Relaxed structures from a DFT study of P on N's site at the threading screw (c-type) dislocation in GaN (P63mc)

They can include metastable forms and reference structures, such as a clean host or a free molecule. Learned potentials proposed many of the starting structures, and made any amorphous part.

The defect in the dipole's cell (Ga336N335P, charge +2), relaxed in r2SCAN:
672
Lattice="17.5781 -19.2567 2.5678 20.6375 19.2567 -2.5087 0 0 10.3674" pbc="T T T"
N 15.388 13.279 -1.386
N 16.97 10.527 -1.339
N 23.311 10.568 -1.305
N 24.895 13.332 -1.293
N 20.139 10.552 -1.244
N 18.546 13.311 -1.185
N 21.72 13.326 -1.16
N 23.293 16.094 -0.99
Ga 13.75 8.681 -0.92
Ga 26.518 8.742 -0.884
N 20.117 16.082 -0.941
Ga 15.351 11.428 -0.797
Ga 15.343 5.941 -0.664
Ga 24.905 6.012 -0.676
Ga 16.942 8.692 -0.686
Ga 23.322 8.738 -0.668
Ga 24.923 11.483 -0.732
Ga 20.132 8.716 -0.6
Ga 18.537 11.453 -0.618
Ga 21.729 11.473 -0.597
Ga 16.94 14.195 -0.565
Ga 18.538 5.959 -0.515
Ga 21.726 5.98 -0.516
Ga 20.131 14.209 -0.456
Ga 23.323 14.223 -0.509
Ga 23.314 3.244 -0.351
N 4.252 3.24 -0.253
Ga 16.95 3.208 -0.335
Ga 20.137 3.223 -0.286
Ga 18.529 16.949 -0.228
Ga 21.712 16.963 -0.22
Ga 12.197 0.459 0.013
Ga 15.382 0.464 -0.017
Ga 18.563 0.467 -0.006
Ga 21.733 0.48 0
N 32.816 3.219 0.045
N 7.498 3.228 0.053
N 9.265 0.387 0.228
Ga 2.641 2.288 0.233
Ga 5.832 2.285 0.35
Ga 23.368 -2.276 0.372
Ga 34.478 2.265 0.412
N 28.2 -3.286 0.483
Ga 13.823 -2.284 0.475
N 9.055 5.946 0.495
N 31.231 5.964 0.497
Ga 26.554 -2.306 0.633
N 29.568 3.202 0.702
N 10.621 8.699 0.69
N 29.658 8.734 0.743
Ga 24.966 -5.044 0.773
N 8.946 -3.144 0.771
Ga 31.274 2.314 0.754
N 10.742 3.21 0.799
N 7.429 -5.922 0.917
Ga 12.242 -5.019 0.904
Ga 10.633 -2.242 0.933
Ga 9.053 2.382 0.866
Ga 7.396 5.027 0.867
Ga 32.887 5.046 0.877
N 28.061 5.974 0.943
N 12.223 5.94 0.964
N 13.792 8.694 1.035
Ga 10.651 -7.762 1.142
Ga 26.553 -7.821 1.076
Ga 8.986 7.77 1.144
N 26.484 8.738 1.071
Ga 28.119 -5.095 1.192
N 31.399 -3.231 1.167
N 15.385 11.445 1.156
N 24.897 11.5 1.223
N 5.813 -3.162 1.313
N 26.443 3.232 1.339
Ga 29.708 5.053 1.34
N 15.371 5.918 1.292
N 24.885 5.98 1.277
N 16.961 8.688 1.268
N 23.305 8.732 1.285
N 18.549 11.464 1.336
Ga 29.737 -7.826 1.445
Ga 9.063 -4.979 1.36
P 29.454 -0.138 1.357
N 13.8 3.134 1.429
Ga 10.584 5.017 1.384
N 18.548 5.934 1.44
N 21.722 5.953 1.438
N 20.134 8.709 1.353
N 21.72 11.485 1.356
N 16.971 14.222 1.389
N 23.306 14.254 1.445
Ga 7.477 -7.762 1.499
N 34.518 -3.175 1.533
Ga 29.704 -2.455 1.497
Ga 12.163 7.777 1.532
N 20.133 14.237 1.497
N 16.969 3.164 1.621
N 23.312 3.193 1.604
Ga 28.114 7.825 1.553
Ga 13.755 10.526 1.647
Ga 31.337 -5.1 1.696
N 7.164 -0.371 1.657
N 27.912 0.468 1.711
N 20.145 3.181 1.669
Ga 26.522 10.578 1.717
N 18.544 16.992 1.726
N 21.712 17.002 1.734
Ga 5.877 -5.027 1.783
N 4.168 -0.391 1.804
Ga 26.504 5.11 1.828
Ga 15.346 7.776 1.835
Ga 24.92 7.835 1.85
Ga 15.366 13.252 1.848
Ga 7.399 -2.251 1.884
N 1.032 -0.411 1.858
N 32.913 -0.384 1.896
N 36.088 -0.417 1.935
N 15.41 0.392 1.939
N 18.58 0.417 1.949
N 24.913 0.42 1.924
Ga 28.047 2.404 1.894
Ga 13.75 5.021 1.861
Ga 16.949 10.523 1.892
Ga 23.33 10.57 1.926
Ga 24.929 13.324 1.936
N 12.249 0.287 1.968
N 21.75 0.427 1.955
Ga 12.228 2.215 2.045
Ga 18.541 7.79 1.993
Ga 21.732 7.811 1.998
Ga 20.138 10.547 1.987
Ga 18.545 13.281 2.045
Ga 16.946 5.038 2.09
Ga 23.322 5.072 2.08
Ga 21.734 13.304 2.07
Ga 4.253 -2.279 2.187
N 20.203 -2.329 2.25
Ga 32.915 -2.313 2.178
N 2.624 2.351 2.189
Ga 20.136 5.053 2.156
Ga 23.326 16.058 2.238
N 15.401 -16.028 2.322
N 18.614 -16.022 2.255
N 17.014 -2.339 2.269
N 23.402 -2.327 2.329
Ga 8.807 0.343 2.304
Ga 15.376 2.284 2.308
Ga 24.897 2.325 2.272
N 5.808 2.38 2.299
Ga 20.134 16.038 2.287
N 13.835 -2.363 2.426
Ga 18.553 2.298 2.387
Ga 21.729 2.311 2.385
N 34.458 2.344 2.372
N 17.005 -13.289 2.509
N 20.215 -13.285 2.509
N 18.613 -5.074 2.476
N 21.81 -5.069 2.524
N 18.611 -10.55 2.604
N 17.012 -7.814 2.626
N 20.213 -7.81 2.61
N 15.418 -5.082 2.578
N 26.623 -2.333 2.592
Ga 2.613 0.462 2.591
Ga 5.722 0.474 2.581
N 13.798 -13.286 2.669
N 23.428 -13.292 2.686
N 15.407 -10.55 2.687
N 21.817 -10.549 2.679
N 23.414 -7.807 2.747
N 25.008 -5.06 2.728
Ga 13.842 -0.462 2.745
Ga 16.995 -0.456 2.69
Ga 20.16 -0.45 2.69
Ga 23.316 -0.438 2.712
Ga 34.538 0.445 2.709
Ga 37.681 0.453 2.678
N 31.28 2.436 2.725
Ga 17.029 -16.973 2.812
N 13.813 -7.816 2.794
Ga 26.427 -0.446 2.762
Ga 31.514 0.574 2.797
N 8.968 2.27 2.822
N 7.425 5.059 2.82
N 32.861 5.097 2.83
N 25.019 -10.554 2.91
N 12.201 -10.537 2.917
N 12.231 -5.091 2.856
N 10.678 -2.423 2.892
N 26.604 -7.799 3.032
Ga 18.607 -3.206 2.969
Ga 21.785 -3.2 3.003
Ga 4.21 3.212 2.974
Ga 15.429 -14.221 3.139
Ga 18.615 -14.22 3.063
Ga 21.798 -14.222 3.145
N 10.61 -7.77 3.099
Ga 15.439 -3.212 3.06
Ga 10.716 -0.537 3.101
N 9.033 7.763 3.101
Ga 17.021 -11.468 3.24
Ga 20.204 -11.467 3.238
Ga 17.024 -5.962 3.198
Ga 20.202 -5.958 3.174
N 28.202 -5.044 3.152
Ga 24.969 -3.19 3.177
Ga 15.432 -8.715 3.342
Ga 18.613 -8.714 3.253
Ga 21.794 -8.714 3.317
Ga 23.381 -5.955 3.302
N 9.009 -4.99 3.321
Ga 7.381 3.177 3.266
Ga 32.93 3.239 3.271
N 10.629 4.968 3.345
N 29.642 5.043 3.297
Ga 13.835 -11.457 3.397
Ga 23.385 -11.473 3.397
N 29.784 -7.8 3.401
Ga 13.852 -5.972 3.38
Ga 12.3 -3.24 3.359
Ga 24.972 -8.721 3.532
N 7.433 -7.751 3.456
N 29.91 -2.377 3.467
N 12.205 7.749 3.489
N 28.069 7.803 3.509
Ga 12.24 -8.697 3.573
Ga 26.55 -5.96 3.605
N 31.4 -5.07 3.649
N 13.79 10.526 3.601
Ga 10.654 -11.452 3.693
Ga 10.655 -5.928 3.724
N 5.843 -4.978 3.74
Ga 28.176 -3.215 3.709
Ga 8.981 5.918 3.72
Ga 31.302 5.966 3.722
N 26.487 10.57 3.672
N 7.428 -2.171 3.843
N 27.979 2.295 3.824
N 13.797 4.982 3.818
N 26.463 5.059 3.78
N 15.377 7.761 3.79
N 24.894 7.813 3.803
N 16.963 10.536 3.845
N 15.372 13.306 3.799
Ga 9.065 -8.683 3.904
Ga 28.148 -8.726 3.866
Ga 29.664 3.237 3.915
N 18.552 7.779 3.946
Ga 10.572 8.687 3.917
N 20.136 10.554 3.94
N 23.31 10.568 3.879
N 24.894 13.332 3.891
Ga 29.742 -5.983 4.04
Ga 9.08 -3.162 3.976
N 12.243 2.173 3.99
Ga 10.565 3.132 3.991
N 16.968 5.009 4.044
N 23.306 5.042 4.033
N 21.724 7.797 3.951
Ga 29.704 8.734 3.97
N 18.542 13.314 3.999
N 21.719 13.327 4.024
Ga 7.478 -5.923 4.145
N 32.981 -2.277 4.127
N 4.254 -2.232 4.142
N 20.14 5.027 4.109
N 24.878 2.286 4.224
Ga 12.154 5.923 4.192
Ga 28.107 5.992 4.173
N 20.114 16.084 4.243
N 23.291 16.094 4.194
N 15.383 2.244 4.262
N 18.558 2.263 4.341
N 21.727 2.274 4.339
Ga 13.749 8.688 4.263
Ga 26.518 8.741 4.299
Ga 31.375 -3.297 4.41
Ga 29.84 -0.714 4.391
Ga 15.343 11.445 4.384
Ga 5.898 -3.173 4.538
N 2.649 0.502 4.543
N 5.85 0.535 4.513
Ga 15.342 5.944 4.519
Ga 24.909 6.006 4.509
Ga 16.938 8.699 4.497
Ga 23.322 8.737 4.516
Ga 24.923 11.483 4.452
N 16.976 -0.493 4.644
N 20.156 -0.485 4.644
N 37.683 0.493 4.631
Ga 26.484 3.284 4.576
Ga 20.131 8.718 4.584
Ga 18.534 11.456 4.566
Ga 21.728 11.473 4.587
Ga 16.936 14.2 4.62
N 13.776 -0.511 4.7
N 23.314 -0.48 4.665
N 26.417 -0.462 4.705
N 31.357 0.386 4.724
N 34.519 0.487 4.662
Ga 13.741 3.195 4.652
Ga 18.536 5.962 4.669
Ga 21.724 5.983 4.668
Ga 20.129 14.21 4.728
Ga 23.322 14.224 4.675
N 17.014 -16.918 4.769
Ga 34.534 -3.247 4.758
Ga 16.949 3.21 4.849
Ga 23.312 3.25 4.832
N 18.598 -3.229 4.923
Ga 7.509 -0.403 4.897
Ga 28.003 0.555 4.864
N 4.252 3.24 4.931
Ga 20.135 3.226 4.898
N 18.608 -14.174 5.017
N 15.391 -3.234 5.016
N 21.802 -3.226 4.959
Ga 4.265 -0.449 5.039
Ga 18.525 16.951 4.956
Ga 21.71 16.963 4.964
N 15.411 -14.178 5.094
N 21.804 -14.167 5.098
N 20.211 -5.967 5.128
N 25.012 -3.223 5.134
Ga 1.071 -0.463 5.088
Ga 32.972 -0.533 5.12
N 10.464 -0.408 5.082
N 17.008 -11.441 5.193
N 20.21 -11.439 5.19
N 18.61 -8.704 5.206
N 17.005 -5.967 5.152
Ga 36.116 -0.48 5.163
Ga 12.197 0.459 5.197
Ga 15.381 0.465 5.167
Ga 18.56 0.469 5.179
Ga 21.726 0.482 5.185
Ga 24.862 0.522 5.163
N 7.498 3.227 5.237
N 32.841 3.232 5.228
N 15.406 -8.701 5.295
N 21.815 -8.707 5.27
N 13.795 -5.962 5.336
N 23.418 -5.968 5.258
N 12.165 -3.206 5.322
N 23.412 -11.451 5.351
N 13.809 -11.434 5.35
N 9.264 0.387 5.412
Ga 2.642 2.288 5.417
Ga 15.443 -16.052 5.548
Ga 18.616 -16.047 5.484
N 12.199 -8.698 5.529
N 25.016 -8.721 5.488
Ga 17.003 -2.286 5.498
Ga 20.186 -2.282 5.478
Ga 5.833 2.284 5.533
N 10.61 -11.456 5.65
N 26.618 -5.959 5.56
Ga 23.368 -2.27 5.552
Ga 34.49 2.267 5.6
Ga 17.024 -13.296 5.738
Ga 20.201 -13.295 5.739
N 10.589 -5.932 5.684
Ga 18.607 -5.037 5.707
N 28.261 -3.166 5.667
Ga 13.822 -2.283 5.658
N 9.054 5.944 5.679
N 31.239 5.969 5.681
Ga 18.612 -10.543 5.835
N 28.198 -8.732 5.822
Ga 20.203 -7.791 5.841
Ga 15.424 -5.037 5.809
Ga 21.791 -5.036 5.753
Ga 26.549 -2.27 5.786
Ga 13.853 -13.28 5.897
Ga 23.381 -13.305 5.913
Ga 15.433 -10.537 5.918
Ga 21.795 -10.547 5.908
N 9.02 -8.694 5.86
Ga 17.02 -7.789 5.857
Ga 31.294 2.341 5.915
N 29.597 3.222 5.865
N 10.62 8.696 5.873
N 29.659 8.734 5.927
Ga 13.835 -7.785 6.025
Ga 23.387 -7.796 5.977
N 29.789 -5.959 5.993
Ga 24.968 -5.034 5.961
N 8.946 -3.144 5.955
Ga 9.053 2.381 6.049
N 10.742 3.209 5.983
Ga 24.979 -10.563 6.138
Ga 12.245 -10.532 6.145
N 7.428 -5.922 6.101
Ga 12.242 -5.019 6.088
Ga 10.633 -2.242 6.117
Ga 7.396 5.026 6.051
Ga 32.895 5.052 6.064
N 12.223 5.939 6.148
N 28.069 5.972 6.128
N 13.792 8.691 6.218
Ga 10.651 -7.762 6.326
Ga 26.564 -7.8 6.257
Ga 8.985 7.768 6.327
N 26.485 8.736 6.254
N 15.387 11.439 6.337
Ga 28.144 -5.024 6.363
N 31.343 -3.146 6.361
N 24.897 11.499 6.406
Ga 9.063 -4.979 6.544
N 5.813 -3.162 6.496
N 26.494 3.188 6.532
Ga 29.717 5.055 6.521
N 15.372 5.916 6.475
N 24.899 5.964 6.463
N 16.963 8.686 6.451
N 20.136 8.707 6.537
N 23.31 8.726 6.469
N 18.55 11.463 6.519
N 21.722 11.482 6.54
Ga 29.736 -7.807 6.629
N 13.801 3.133 6.613
Ga 10.584 5.016 6.567
N 18.551 5.932 6.623
N 21.728 5.949 6.622
N 16.971 14.221 6.574
N 23.306 14.254 6.629
Ga 7.477 -7.762 6.683
N 34.513 -3.172 6.715
Ga 12.163 7.775 6.715
Ga 28.115 7.822 6.736
N 20.134 14.237 6.681
Ga 29.697 -2.235 6.806
N 7.163 -0.371 6.841
N 16.972 3.163 6.805
N 23.331 3.186 6.79
Ga 13.757 10.521 6.829
Ga 31.318 -5.05 6.871
N 28.191 0.391 6.897
N 20.152 3.178 6.853
Ga 26.522 10.576 6.9
N 18.544 16.991 6.909
N 21.712 17.002 6.918
Ga 5.876 -5.027 6.966
N 1.028 -0.411 7.042
N 4.166 -0.391 6.988
Ga 28.129 2.331 7.009
Ga 13.751 5.02 7.045
Ga 26.523 5.082 7
Ga 15.347 7.774 7.018
Ga 24.926 7.825 7.031
Ga 15.371 13.243 7.027
Ga 7.398 -2.251 7.068
N 32.905 -0.385 7.075
N 36.078 -0.414 7.12
N 15.412 0.392 7.122
N 18.585 0.416 7.134
N 21.765 0.424 7.141
N 24.948 0.418 7.12
Ga 16.951 10.519 7.075
Ga 23.332 10.567 7.109
Ga 24.929 13.323 7.119
N 12.25 0.286 7.151
Ga 12.229 2.215 7.229
Ga 18.543 7.788 7.176
Ga 21.735 7.808 7.182
Ga 20.14 10.546 7.17
Ga 18.546 13.28 7.228
N 29.431 -0.265 7.337
Ga 16.947 5.037 7.274
Ga 20.14 5.051 7.339
Ga 23.33 5.066 7.263
Ga 21.735 13.303 7.253
N 18.616 -16.022 7.439
Ga 4.252 -2.279 7.37
N 20.205 -2.329 7.433
Ga 32.911 -2.308 7.361
N 2.623 2.35 7.373
Ga 23.326 16.058 7.421
N 15.408 -16.026 7.506
N 17.015 -2.339 7.452
N 23.406 -2.328 7.511
Ga 8.806 0.342 7.488
Ga 15.378 2.284 7.492
Ga 24.926 2.32 7.457
N 5.807 2.379 7.482
Ga 20.135 16.038 7.471
N 13.835 -2.363 7.61
Ga 18.557 2.297 7.571
Ga 21.74 2.309 7.568
N 34.453 2.34 7.559
N 17.007 -13.287 7.692
N 20.216 -13.285 7.693
N 18.613 -5.073 7.66
N 21.81 -5.068 7.707
N 18.611 -10.549 7.788
N 17.012 -7.813 7.81
N 20.213 -7.81 7.794
N 15.418 -5.082 7.762
N 26.631 -2.36 7.758
Ga 2.611 0.462 7.775
Ga 5.721 0.474 7.765
N 13.803 -13.281 7.853
N 23.428 -13.293 7.87
N 15.408 -10.549 7.871
N 21.817 -10.55 7.862
N 23.413 -7.808 7.931
N 25.005 -5.061 7.916
Ga 13.843 -0.462 7.928
Ga 16.998 -0.456 7.874
Ga 26.523 -0.45 7.858
Ga 20.168 -0.45 7.874
Ga 23.341 -0.441 7.894
Ga 34.52 0.444 7.9
Ga 37.675 0.453 7.862
Ga 31.434 0.553 7.888
N 31.253 2.425 7.879
Ga 17.033 -16.973 7.997
N 13.813 -7.815 7.978
N 12.231 -5.091 8.04
N 8.967 2.269 8.005
N 7.423 5.057 8.004
N 32.856 5.082 8.018
N 25.017 -10.559 8.093
N 12.203 -10.535 8.101
N 10.678 -2.423 8.076
Ga 18.616 -14.219 8.247
N 26.6 -7.812 8.211
Ga 15.44 -3.211 8.243
Ga 18.608 -3.205 8.152
Ga 21.788 -3.199 8.185
Ga 4.209 3.211 8.158
Ga 15.432 -14.219 8.323
Ga 21.798 -14.223 8.328
N 10.61 -7.769 8.283
N 28.196 -5.08 8.318
Ga 10.717 -0.537 8.285
N 9.031 7.759 8.285
Ga 17.022 -11.467 8.424
Ga 20.204 -11.468 8.421
Ga 18.613 -8.713 8.437
Ga 17.025 -5.961 8.382
Ga 20.202 -5.957 8.358
Ga 24.976 -3.185 8.357
Ga 7.381 3.176 8.45
Ga 15.433 -8.714 8.526
Ga 21.793 -8.714 8.5
Ga 23.378 -5.956 8.485
N 9.009 -4.99 8.505
Ga 12.301 -3.24 8.543
Ga 32.909 3.216 8.451
N 10.629 4.965 8.529
N 29.64 5.038 8.483
Ga 13.837 -11.454 8.581
Ga 23.384 -11.476 8.58
N 7.433 -7.752 8.639
N 29.784 -7.808 8.585
Ga 13.852 -5.971 8.564
Ga 24.969 -8.727 8.714
N 12.205 7.744 8.673
N 28.07 7.804 8.692
Ga 12.241 -8.695 8.757
Ga 26.544 -5.977 8.779
N 31.404 -5.088 8.82
N 29.884 -2.46 8.753
N 13.794 10.515 8.785
Ga 10.656 -11.449 8.876
Ga 10.655 -5.928 8.908
N 5.843 -4.979 8.924
Ga 28.145 -3.277 8.899
Ga 8.98 5.915 8.903
Ga 31.302 5.964 8.906
N 26.487 10.57 8.855
Ga 28.147 -8.731 9.049
N 7.428 -2.171 9.027
N 27.98 2.309 8.986
N 13.798 4.98 9.002
N 26.463 5.067 8.954
N 15.379 7.757 8.974
N 24.894 7.814 8.985
Ga 9.065 -8.683 9.088
Ga 29.676 3.237 9.103
N 18.555 7.775 9.129
N 21.726 7.794 9.134
Ga 10.571 8.68 9.101
Ga 29.744 -5.992 9.22
Ga 9.08 -3.162 9.16
N 12.243 2.172 9.174
Ga 10.565 3.13 9.175
N 16.969 5.007 9.228
N 23.309 5.036 9.217
Ga 29.705 8.734 9.154
Ga 7.478 -5.924 9.329
N 32.982 -2.28 9.308
N 4.254 -2.232 9.326
N 20.142 5.024 9.292
Ga 29.779 -0.678 9.355
N 15.384 2.243 9.446
N 24.888 2.275 9.411
Ga 12.154 5.92 9.376
Ga 28.108 5.996 9.356
N 18.56 2.261 9.524
N 21.731 2.27 9.521
Ga 31.401 -3.33 9.596
Ga 5.898 -3.173 9.721
N 2.648 0.502 9.727
N 5.85 0.536 9.697
N 16.978 -0.494 9.828
N 20.162 -0.486 9.827
N 23.327 -0.488 9.847
N 26.463 -0.502 9.821
N 31.349 0.385 9.82
N 37.679 0.492 9.814
Ga 13.742 3.193 9.836
Ga 26.464 3.317 9.755
Ga 34.535 -3.245 9.943
N 13.777 -0.511 9.884
N 34.507 0.481 9.852
N 17.011 -16.918 9.953
N 18.598 -3.229 10.107
N 21.802 -3.228 10.142
Ga 7.509 -0.403 10.08
Ga 27.847 0.719 10.053
N 18.607 -14.175 10.201
N 15.392 -3.234 10.199
Ga 4.264 -0.449 10.222
N 15.409 -14.18 10.278
N 21.803 -14.169 10.281
N 17.004 -5.968 10.335
N 20.209 -5.967 10.312
N 25.013 -3.224 10.32
Ga 1.069 -0.463 10.271
Ga 32.934 -0.522 10.283
Ga 36.109 -0.481 10.346
N 10.464 -0.408 10.265
Ga 24.881 0.497 10.332
N 17.007 -11.442 10.377
N 20.209 -11.44 10.374
N 18.609 -8.705 10.389
N 23.413 -5.971 10.441
N 23.409 -11.455 10.534
N 13.807 -11.439 10.535
N 15.405 -8.703 10.479
N 21.812 -8.709 10.454
N 13.795 -5.963 10.52
N 12.165 -3.206 10.506
Ga 15.437 -16.053 10.733
Ga 18.614 -16.048 10.668
N 12.199 -8.699 10.713
N 25.008 -8.733 10.67
N 26.598 -5.996 10.738
Ga 17.003 -2.286 10.682
Ga 20.186 -2.283 10.662
N 10.609 -11.459 10.833
Ga 17.022 -13.298 10.922
Ga 20.2 -13.296 10.923
N 10.589 -5.932 10.867
Ga 18.607 -5.037 10.89
Ga 21.789 -5.038 10.937
Ga 18.611 -10.544 11.019
N 9.02 -8.695 11.044
N 28.195 -8.742 11.006
Ga 17.019 -7.79 11.041
Ga 20.202 -7.792 11.024
Ga 15.424 -5.037 10.993
Ga 13.849 -13.288 11.081
Ga 23.379 -13.308 11.097
Ga 15.431 -10.54 11.101
Ga 21.793 -10.549 11.092
Ga 13.834 -7.786 11.209
Ga 23.384 -7.8 11.16
N 29.789 -5.983 11.179
Ga 24.975 -10.57 11.322
Ga 12.244 -10.534 11.329
